Relaxed structures: RbLiZnO2

Films of RbLiZnO2 with (100) faces were cut to different thicknesses. Each has the bulk's composition, and bare surfaces. The in-plane lattice was held at the bulk's, and all atoms relaxed.

RbLiZnO2 (I-4m2), relaxed in HSE06 (our DFT code):
{"group": "I-4m2", "cell": {"a": 3.5, "c": 11.584}, "sites": [["Li", "2c", 0, 0.5, 0.25], ["O", "4e", 0, 0, 0.3313], ["Rb", "2a", 0, 0, 0], ["Zn", "2d", 0, 0.5, 0.75]]}

RbLiZnO2 (I-4m2), relaxed in r2SCAN+D3(BJ) (our DFT code):
{"group": "I-4m2", "cell": {"a": 3.466, "c": 11.387}, "sites": [["Li", "2c", 0, 0.5, 0.25], ["O", "4e", 0, 0, 0.3335], ["Rb", "2a", 0, 0, 0], ["Zn", "2d", 0, 0.5, 0.75]]}

RbLiZnO2 (I-4m2), relaxed in LDA (SIESTA):
{"group": "I-4m2", "cell": {"a": 3.425, "c": 11.232}, "sites": [["Li", "2c", 0, 0.5, 0.25], ["O", "4e", 0, 0, 0.3359], ["Rb", "2a", 0, 0, 0], ["Zn", "2d", 0, 0.5, 0.75]]}

The (100) surface of RbLiZnO2 (I-4m2), 3.5 Å film, relaxed in HSE06 (our DFT code):
10
Lattice="3.5009 0 0 0 11.5809 0 0 0 14.7393" pbc="T T F"
Li 0 2.07 4.581
O 1.75 1.844 5.099
Zn 1.75 3.405 6.182
O 0 4.076 6.68
Rb 0 0.186 6.801
Rb 1.75 5.976 7.938
O 1.75 9.867 8.059
Zn 0 9.195 8.558
O 0 7.635 9.641
Li 1.75 7.861 10.158

The (100) surface of RbLiZnO2 (I-4m2), 3.5 Å film, relaxed in PBEsol (our DFT code):
10
Lattice="3.4787 0 0 0 11.4234 0 0 0 14.7393" pbc="T T F"
Li 0 2.132 4.589
O 1.739 1.829 5.109
Zn 1.739 3.324 6.271
Rb 0 0.148 6.724
O 0 3.99 6.785
Rb 1.739 5.86 8.016
O 1.739 9.701 7.954
Zn 0 9.036 8.468
O 0 7.541 9.63
Li 1.739 7.844 10.15

The (100) surface of RbLiZnO2 (I-4m2), 3.5 Å film, relaxed in r2SCAN (our DFT code):
10
Lattice="3.4886 0 0 0 11.4945 0 0 0 14.7393" pbc="T T F"
Li 0 2.055 4.558
O 1.744 1.815 5.103
Zn 1.744 3.364 6.193
O 0 4.033 6.688
Rb 0 0.228 6.851
Rb 1.744 5.975 7.888
O 1.744 9.78 8.051
Zn 0 9.111 8.547
O 0 7.562 9.637
Li 1.744 7.802 10.182

The (100) surface of RbLiZnO2 (I-4m2), 3.5 Å film, relaxed in r2SCAN+D3(BJ) (our DFT code):
10
Lattice="3.4649 0 0 0 11.3971 0 0 0 14.7393" pbc="T T F"
Li 0 2.014 4.514
O 1.732 1.793 5.075
Zn 1.732 3.339 6.17
O 0 4.008 6.685
Rb 0 0.243 6.86
Rb 1.732 5.942 7.879
O 1.732 9.707 8.055
Zn 0 9.037 8.57
O 0 7.492 9.665
Li 1.732 7.712 10.225

The (100) surface of RbLiZnO2 (I-4m2), 5.2 Å film, relaxed in HSE06 (our DFT code):
15
Lattice="3.5009 0 0 0 11.5809 0 0 0 16.4787" pbc="T T F"
Li 0 2.439 6.178
O 1.75 9.305 6.4
O 1.75 2.22 6.559
Rb 1.75 5.682 6.572
Zn 0 8.889 6.557
Rb 0 0.363 8.239
Zn 1.75 3.164 8.239
O 0 4.329 8.239
O 0 7.728 8.239
Li 1.75 8.413 8.239
O 1.75 2.22 9.92
Rb 1.75 5.682 9.907
Zn 0 8.889 9.922
O 1.75 9.305 10.079
Li 0 2.439 10.301

The (100) surface of RbLiZnO2 (I-4m2), 5.2 Å film, relaxed in PBEsol (our DFT code):
15
Lattice="3.4787 0 0 0 11.4234 0 0 0 16.4787" pbc="T T F"
Li 0 2.408 6.175
O 1.739 9.217 6.404
O 1.739 2.156 6.568
Rb 1.739 5.619 6.595
Zn 0 8.766 6.553
Rb 0 0.339 8.239
Zn 1.739 3.095 8.239
O 0 4.272 8.239
O 0 7.599 8.239
Li 1.739 8.326 8.239
O 1.739 2.156 9.91
Rb 1.739 5.619 9.883
Zn 0 8.766 9.925
O 1.739 9.217 10.074
Li 0 2.408 10.303

The (100) surface of RbLiZnO2 (I-4m2), 5.2 Å film, relaxed in r2SCAN (our DFT code):
15
Lattice="3.4886 0 0 0 11.4945 0 0 0 16.4787" pbc="T T F"
Li 0 2.412 6.169
O 1.744 9.27 6.426
O 1.744 2.179 6.564
Rb 1.744 5.652 6.577
Zn 0 8.834 6.561
Rb 0 0.329 8.239
Zn 1.744 3.123 8.239
O 0 4.285 8.239
O 0 7.662 8.239
Li 1.744 8.366 8.239
O 1.744 2.179 9.914
Rb 1.744 5.652 9.901
Zn 0 8.834 9.918
O 1.744 9.27 10.053
Li 0 2.412 10.31

The (100) surface of RbLiZnO2 (I-4m2), 5.2 Å film, relaxed in r2SCAN+D3(BJ) (our DFT code):
15
Lattice="3.4649 0 0 0 11.3971 0 0 0 16.4787" pbc="T T F"
Li 0 2.356 6.149
O 1.732 9.237 6.431
O 1.732 2.14 6.565
Rb 1.732 5.604 6.576
Zn 0 8.771 6.557
Rb 0 0.304 8.239
Zn 1.732 3.086 8.239
O 0 4.253 8.239
O 0 7.604 8.239
Li 1.732 8.318 8.239
O 1.732 2.14 9.913
Rb 1.732 5.604 9.902
Zn 0 8.771 9.922
O 1.732 9.237 10.047
Li 0 2.356 10.33

The (100) surface of RbLiZnO2 (I-4m2), 7.0 Å film, relaxed in HSE06 (our DFT code):
20
Lattice="3.5009 0 0 0 11.5809 0 0 0 18.218" pbc="T T F"
O 1.75 9.411 5.279
Zn 0 8.761 5.381
Rb 0 0.047 6.726
O 0 7.797 7.118
Li 1.75 8.688 7.132
O 1.75 2.143 7.54
Li 0 2.774 7.639
Rb 1.75 5.687 7.733
Zn 0 8.693 8.891
O 1.75 9.694 8.861
Zn 1.75 2.902 9.327
O 0 3.903 9.357
Rb 0 11.477 10.485
Li 1.75 8.564 10.579
O 0 7.933 10.678
O 1.75 2.007 11.1
Li 0 2.898 11.086
Rb 1.75 5.837 11.492
Zn 1.75 2.97 12.837
O 0 3.621 12.939

The (100) surface of RbLiZnO2 (I-4m2), 7.0 Å film, relaxed in PBEsol (our DFT code):
20
Lattice="3.4787 0 0 0 11.4234 0 0 0 18.218" pbc="T T F"
O 1.739 9.32 5.207
Zn 0 8.662 5.299
Rb 0 0.003 6.755
O 0 7.688 7.041
Li 1.739 8.568 7.046
O 1.739 2.036 7.662
Li 0 2.714 7.728
Rb 1.739 5.667 7.868
Zn 0 8.574 8.806
O 1.739 9.596 8.787
Zn 1.739 2.863 9.412
O 0 3.885 9.431
Rb 0 11.379 10.35
Li 1.739 8.425 10.49
O 0 7.748 10.556
O 1.739 1.976 11.177
Li 0 2.857 11.172
Rb 1.739 5.714 11.463
Zn 1.739 2.95 12.919
O 0 3.608 13.011

The (100) surface of RbLiZnO2 (I-4m2), 7.0 Å film, relaxed in r2SCAN (our DFT code):
20
Lattice="3.4886 0 0 0 11.4945 0 0 0 18.218" pbc="T T F"
O 1.744 9.383 5.148
Zn 0 8.72 5.229
Rb 0 0.005 6.679
O 0 7.76 6.97
Li 1.744 8.608 6.968
O 1.744 2.002 7.766
Li 0 2.691 7.809
Rb 1.744 5.76 7.982
Zn 0 8.653 8.734
O 1.744 9.639 8.724
Zn 1.744 2.906 9.484
O 0 3.892 9.494
Rb 0 0.013 10.236
Li 1.744 8.438 10.409
O 0 7.75 10.452
O 1.744 2.012 11.248
Li 0 2.86 11.25
Rb 1.744 5.752 11.539
Zn 1.744 2.973 12.989
O 0 3.636 13.07

The (100) surface of RbLiZnO2 (I-4m2), 7.0 Å film, relaxed in r2SCAN+D3(BJ) (our DFT code):
20
Lattice="3.4649 0 0 0 11.3971 0 0 0 18.218" pbc="T T F"
O 1.732 9.311 5.143
Zn 0 8.637 5.222
Rb 0 0.006 6.702
O 0 7.674 6.963
Li 1.732 8.533 6.962
O 1.732 2.012 7.759
Li 0 2.689 7.812
Rb 1.732 5.679 7.95
Zn 0 8.57 8.722
O 1.732 9.571 8.702
Zn 1.732 2.872 9.496
O 0 3.873 9.516
Rb 0 11.378 10.268
Li 1.732 8.388 10.406
O 0 7.711 10.459
O 1.732 1.975 11.255
Li 0 2.835 11.257
Rb 1.732 5.704 11.516
Zn 1.732 2.939 12.996
O 0 3.613 13.075

The (100) surface of RbLiZnO2 (I-4m2), 7.0 Å film, relaxed in LDA (SIESTA):
20
Lattice="3.4242 0 0 0 11.239 0 0 0 18.218" pbc="T T F"
Zn 0 8.526 5.429
O 1.712 9.222 5.354
Rb 0 11.21 6.89
O 0 7.526 7.134
Li 1.712 8.429 7.149
O 1.712 2.063 7.564
Li 0 2.716 7.626
Rb 1.712 5.496 7.762
O 1.712 9.458 8.846
Zn 0 8.408 8.883
Zn 1.712 2.789 9.335
O 0 3.838 9.372
Rb 0 11.115 10.456
Li 1.712 8.335 10.592
O 0 7.683 10.654
O 1.712 1.907 11.084
Li 0 2.809 11.07
Rb 1.712 5.59 11.328
Zn 1.712 2.906 12.789
O 0 3.602 12.864
